Relaxed structures: Fm-3m ZrN(100) on Fm-3m Au(111)

10 cells of ZrN(100) on 15 of Au(111), with [021] along [3-41]; the film is strained by +4.3% and +0.4% in the plane and −0.6% along its normal. The learned potential PET-MAD placed the film on the substrate, for up to three pairs of terminations. DFT then relaxed up to 6 Å on each side of the interface, with the rest of the substrate held and the rest of the film rigid, and the same atoms of each slab alone.

The interface (75 Au, 60 N and 60 Zr atoms), relaxed in r2SCAN+rVV10:
195
Lattice="-2.9074 10.0714 0 -10.1757 -2.5178 0 0 0 38.4" pbc="T T F"
Au -10.174 -0.842 7.295
Au -7.267 -0.842 7.295
Au -4.359 -0.842 7.295
Au -8.721 1.676 7.295
Au -5.813 1.676 7.295
Au -2.906 1.676 7.295
Au -10.174 4.194 7.295
Au -7.267 4.194 7.295
Au -4.359 4.194 7.295
Au -1.452 4.194 7.295
Au -11.628 6.712 7.295
Au -8.721 6.711 7.295
Au -5.813 6.711 7.295
Au -2.906 6.711 7.295
Au -4.359 9.229 7.295
Au -8.722 -0.004 9.723
Au -5.814 -0.004 9.723
Au -2.907 -0.004 9.723
Au -10.176 2.514 9.723
Au -7.268 2.514 9.723
Au -4.361 2.514 9.723
Au -1.454 2.514 9.723
Au -11.629 5.032 9.723
Au -8.722 5.032 9.723
Au -5.814 5.032 9.723
Au -2.907 5.032 9.723
Au -10.176 7.55 9.723
Au -7.268 7.55 9.723
Au -4.361 7.55 9.723
Au -2.907 10.067 9.723
Au -8.722 -1.679 12.094
Au -10.176 0.839 12.094
Au -7.268 0.839 12.094
Au -4.361 0.839 12.094
Au -1.454 0.839 12.094
Au -11.629 3.357 12.094
Au -8.722 3.357 12.094
Au -5.815 3.357 12.094
Au -2.907 3.357 12.094
Au -10.176 5.875 12.094
Au -7.268 5.875 12.094
Au -4.361 5.875 12.094
Au -8.722 8.393 12.094
Au -5.815 8.393 12.094
Au -2.907 8.393 12.094
Au -10.183 -0.83 14.42
Au -7.245 -0.843 14.433
Au -2.898 1.647 14.445
Au -8.693 1.678 14.425
Au -10.152 4.2 14.422
Au -1.474 4.194 14.436
Au -11.62 6.721 14.417
Au -8.705 6.712 14.45
Au -2.922 6.688 14.446
Au -4.358 9.196 14.442
Au -4.356 -0.837 14.456
Au -5.798 1.689 14.456
Au -7.252 4.203 14.457
Au -4.358 4.175 14.455
Au -5.818 6.705 14.458
Au -8.711 -0.02 16.799
Au -10.165 2.498 16.761
Au -11.627 5.017 16.759
Au -2.904 10.059 16.794
Au -2.861 -0.097 16.91
Au -5.842 0.065 16.886
Au -4.307 2.438 16.914
Au -1.452 2.499 16.86
Au -7.258 2.574 16.901
Au -5.806 5.014 16.909
Au -2.926 4.982 16.932
Au -8.697 5.067 16.917
Au -4.364 7.469 16.93
Au -10.165 7.55 16.866
Au -7.302 7.595 16.9
Zr -8.03 -0.521 19.549
Zr -2.596 3.064 19.531
Zr -7.188 4.08 19.541
Zr -4.465 5.803 19.539
Zr -9.052 6.816 19.532
Zr -0.706 0.315 19.552
Zr -5.316 1.304 19.558
Zr -9.943 2.262 19.571
Zr -11.866 5.076 19.574
Zr -6.336 8.576 19.556
N -5.751 -0.984 19.714
N -10.4 0.026 19.71
N -2.988 0.788 19.711
N -7.648 1.783 19.704
N -4.887 3.556 19.724
N -9.538 4.555 19.706
N -2.106 5.316 19.704
N -6.764 6.321 19.725
N -11.421 7.326 19.711
N -3.997 8.09 19.702
N -8.073 -0.479 21.788
N -0.666 0.279 21.788
N -5.316 1.286 21.789
N -9.965 2.291 21.794
N -2.557 3.05 21.784
N -7.204 4.055 21.788
N -11.856 5.061 21.794
N -4.444 5.819 21.787
N -9.09 6.823 21.786
N -6.332 8.588 21.789
Zr -5.748 -0.983 21.886
Zr -10.407 0.024 21.881
Zr -2.993 0.785 21.887
Zr -7.635 1.788 21.881
Zr -4.878 3.553 21.89
Zr -9.524 4.56 21.879
Zr -2.124 5.311 21.88
Zr -6.767 6.321 21.89
Zr -11.415 7.329 21.881
Zr -4.01 8.084 21.883
N -5.751 -0.981 24.144
Zr -8.077 -0.477 24.144
N -10.402 0.026 24.144
Zr -0.663 0.278 24.144
N -2.989 0.782 24.144
Zr -5.315 1.285 24.144
N -7.64 1.789 24.144
Zr -9.966 2.292 24.144
Zr -2.553 3.048 24.144
N -4.878 3.551 24.144
Zr -7.204 4.055 24.144
N -9.53 4.558 24.144
Zr -11.856 5.062 24.144
N -2.116 5.314 24.144
Zr -4.442 5.817 24.144
N -6.768 6.321 24.144
Zr -9.094 6.824 24.144
N -11.42 7.328 24.144
N -4.006 8.083 24.144
Zr -6.332 8.587 24.144
Zr -5.751 -0.981 26.421
N -8.077 -0.477 26.421
Zr -10.402 0.026 26.421
N -0.663 0.278 26.421
Zr -2.989 0.782 26.421
N -5.315 1.285 26.421
Zr -7.64 1.789 26.421
N -9.966 2.292 26.421
N -2.553 3.048 26.421
Zr -4.878 3.551 26.421
N -7.204 4.055 26.421
Zr -9.53 4.558 26.421
N -11.856 5.062 26.421
Zr -2.116 5.314 26.421
N -4.442 5.817 26.421
Zr -6.768 6.321 26.421
N -9.094 6.824 26.421
Zr -11.42 7.328 26.421
Zr -4.006 8.083 26.421
N -6.332 8.587 26.421
N -5.75 -0.982 28.718
Zr -8.076 -0.478 28.682
N -10.402 0.025 28.718
Zr -0.662 0.277 28.682
N -2.989 0.781 28.718
Zr -5.314 1.284 28.682
N -7.64 1.788 28.718
Zr -9.966 2.291 28.682
Zr -2.552 3.047 28.682
N -4.878 3.55 28.718
Zr -7.204 4.054 28.682
N -9.53 4.557 28.718
Zr -11.856 5.061 28.682
N -2.116 5.313 28.718
Zr -4.442 5.816 28.682
N -6.768 6.32 28.718
Zr -9.094 6.824 28.682
N -11.42 7.327 28.718
N -4.006 8.082 28.718
Zr -6.332 8.586 28.682
Zr -5.75 -0.981 30.85
Zr -10.402 0.027 30.85
Zr -2.989 0.782 30.85
Zr -7.64 1.789 30.85
Zr -4.878 3.552 30.85
Zr -9.53 4.559 30.85
Zr -2.116 5.314 30.85
Zr -6.768 6.321 30.85
Zr -11.42 7.328 30.85
Zr -4.006 8.084 30.85
N -8.075 -0.477 31.027
N -0.661 0.278 31.027
N -5.313 1.285 31.027
N -9.965 2.292 31.027
N -2.551 3.047 31.027
N -7.203 4.055 31.027
N -11.855 5.062 31.027
N -4.441 5.817 31.027
N -9.092 6.824 31.027
N -6.33 8.587 31.027

The strained slab of Fm-3m ZrN(100) alone (60 N and 60 Zr atoms), relaxed in r2SCAN+rVV10:
120
Lattice="-2.9074 10.0714 0 -10.1757 -2.5178 0 0 0 25.6" pbc="T T F"
N -5.753 -0.989 7.096
N -10.405 0.018 7.096
N -2.993 0.773 7.096
N -7.645 1.781 7.096
N -4.882 3.543 7.096
N -9.534 4.55 7.096
N -2.12 5.306 7.096
N -6.772 6.313 7.096
N -11.424 7.32 7.096
N -4.01 8.075 7.096
Zr -8.082 -0.484 7.253
Zr -0.666 0.27 7.253
Zr -5.317 1.277 7.253
Zr -9.97 2.285 7.253
Zr -2.556 3.04 7.253
Zr -7.208 4.046 7.253
Zr -11.86 5.054 7.253
Zr -4.446 5.809 7.253
Zr -9.098 6.817 7.253
Zr -6.335 8.579 7.253
Zr -5.754 -0.989 9.416
N -8.08 -0.485 9.383
Zr -10.407 0.019 9.416
N -0.666 0.27 9.383
Zr -2.992 0.774 9.416
N -5.318 1.277 9.383
Zr -7.643 1.781 9.416
N -9.969 2.285 9.383
N -2.556 3.04 9.383
Zr -4.881 3.543 9.416
N -7.208 4.047 9.383
Zr -9.535 4.551 9.416
N -11.86 5.054 9.383
Zr -2.12 5.306 9.416
N -4.446 5.81 9.383
Zr -6.772 6.313 9.416
N -9.097 6.817 9.383
Zr -11.423 7.32 9.415
Zr -4.01 8.075 9.416
N -6.335 8.579 9.383
N -5.754 -0.989 11.662
Zr -8.08 -0.485 11.662
N -10.406 0.018 11.662
Zr -0.666 0.27 11.662
N -2.992 0.774 11.662
Zr -5.318 1.277 11.662
N -7.644 1.781 11.662
Zr -9.97 2.284 11.662
Zr -2.556 3.04 11.662
N -4.882 3.543 11.662
Zr -7.208 4.047 11.662
N -9.534 4.551 11.662
Zr -11.859 5.054 11.662
N -2.12 5.306 11.662
Zr -4.446 5.809 11.662
N -6.771 6.313 11.662
Zr -9.097 6.816 11.662
N -11.423 7.32 11.662
N -4.01 8.075 11.662
Zr -6.335 8.579 11.662
Zr -5.754 -0.989 13.939
N -8.08 -0.485 13.939
Zr -10.406 0.018 13.939
N -0.666 0.27 13.939
Zr -2.992 0.774 13.939
N -5.318 1.277 13.939
Zr -7.644 1.781 13.939
N -9.97 2.284 13.939
N -2.556 3.04 13.939
Zr -4.882 3.543 13.939
N -7.208 4.047 13.939
Zr -9.534 4.551 13.939
N -11.859 5.054 13.939
Zr -2.12 5.306 13.939
N -4.446 5.809 13.939
Zr -6.771 6.313 13.939
N -9.097 6.816 13.939
Zr -11.423 7.32 13.939
Zr -4.01 8.075 13.939
N -6.335 8.579 13.939
N -5.754 -0.99 16.235
Zr -8.079 -0.486 16.2
N -10.405 0.017 16.235
Zr -0.666 0.269 16.2
N -2.992 0.773 16.235
Zr -5.317 1.276 16.2
N -7.643 1.78 16.235
Zr -9.969 2.283 16.2
Zr -2.555 3.039 16.2
N -4.881 3.542 16.235
Zr -7.207 4.046 16.2
N -9.533 4.549 16.235
Zr -11.859 5.053 16.2
N -2.119 5.305 16.235
Zr -4.445 5.808 16.2
N -6.771 6.312 16.235
Zr -9.097 6.816 16.2
N -11.423 7.319 16.235
N -4.009 8.074 16.235
Zr -6.335 8.578 16.2
Zr -5.754 -0.988 18.368
Zr -10.405 0.019 18.368
Zr -2.992 0.774 18.368
Zr -7.644 1.781 18.368
Zr -4.881 3.544 18.368
Zr -9.533 4.551 18.368
Zr -2.119 5.306 18.368
Zr -6.771 6.313 18.368
Zr -11.423 7.32 18.368
Zr -4.009 8.076 18.368
N -8.078 -0.485 18.545
N -0.664 0.27 18.545
N -5.316 1.277 18.545
N -9.968 2.284 18.545
N -2.554 3.039 18.545
N -7.206 4.047 18.545
N -11.858 5.054 18.545
N -4.444 5.809 18.545
N -9.096 6.816 18.545
N -6.334 8.579 18.545
